Relaxed structures from a DFT study of the etch step HBr(g) → Br (on 1 Al) + H (on 3 Al) (HBr breaking its H-Br bond) on bare Al(111)

They can include metastable forms and reference structures, such as a clean host or a free molecule. Learned potentials proposed many of the starting structures, and made any amorphous part.

A slab (Al64BrH), relaxed in r2SCAN+rVV10 with the first 32 atoms held:
66
Lattice="11.281 0 0 -5.6405 9.7696 0 0 0 22.5" pbc="T T F"
Al 0 1.628 6
Al 2.82 1.628 6
Al 5.641 1.628 6
Al 8.461 1.628 6
Al -1.41 4.071 6
Al 1.41 4.071 6
Al 4.23 4.071 6
Al 7.051 4.071 6
Al -2.82 6.513 6
Al 0 6.513 6
Al 2.82 6.513 6
Al 5.641 6.513 6
Al -4.23 8.956 6
Al -1.41 8.956 6
Al 1.41 8.956 6
Al 4.23 8.956 6
Al 1.41 0.814 8.303
Al 4.23 0.814 8.303
Al 7.051 0.814 8.303
Al 9.871 0.814 8.303
Al 0 3.257 8.303
Al 2.82 3.257 8.303
Al 5.64 3.257 8.303
Al 8.461 3.257 8.303
Al -1.41 5.699 8.303
Al 1.41 5.699 8.303
Al 4.23 5.699 8.303
Al 7.051 5.699 8.303
Al -2.82 8.141 8.303
Al 0 8.141 8.303
Al 2.82 8.141 8.303
Al 5.641 8.141 8.303
Al 0 0.002 10.588
Al 2.818 0.001 10.583
Al 5.64 0.001 10.585
Al 8.461 0.001 10.585
Al 1.411 2.443 10.586
Al 4.23 2.442 10.586
Al 7.05 2.443 10.587
Al 9.869 2.443 10.587
Al -2.821 4.885 10.586
Al 0 4.881 10.582
Al 2.821 4.885 10.585
Al 5.64 4.884 10.586
Al -4.231 7.327 10.587
Al -1.411 7.327 10.582
Al 1.41 7.328 10.585
Al 4.231 7.329 10.586
Al 0 1.629 12.903
Al 2.821 1.629 12.906
Al 5.64 1.628 12.905
Al 8.46 1.629 12.907
Al -1.411 4.068 12.906
Al 1.411 4.07 12.903
Al 4.231 4.071 12.906
Al 7.051 4.071 12.902
Al -2.82 6.514 12.902
Al 0 6.509 12.891
Al 2.82 6.514 12.902
Al 5.641 6.514 12.901
Al -4.231 8.955 12.908
Al -1.412 8.958 12.888
Al 1.411 8.957 12.9
Al 4.231 8.957 12.901
H -0.046 8.119 15.178
Br -0.199 8.054 16.62
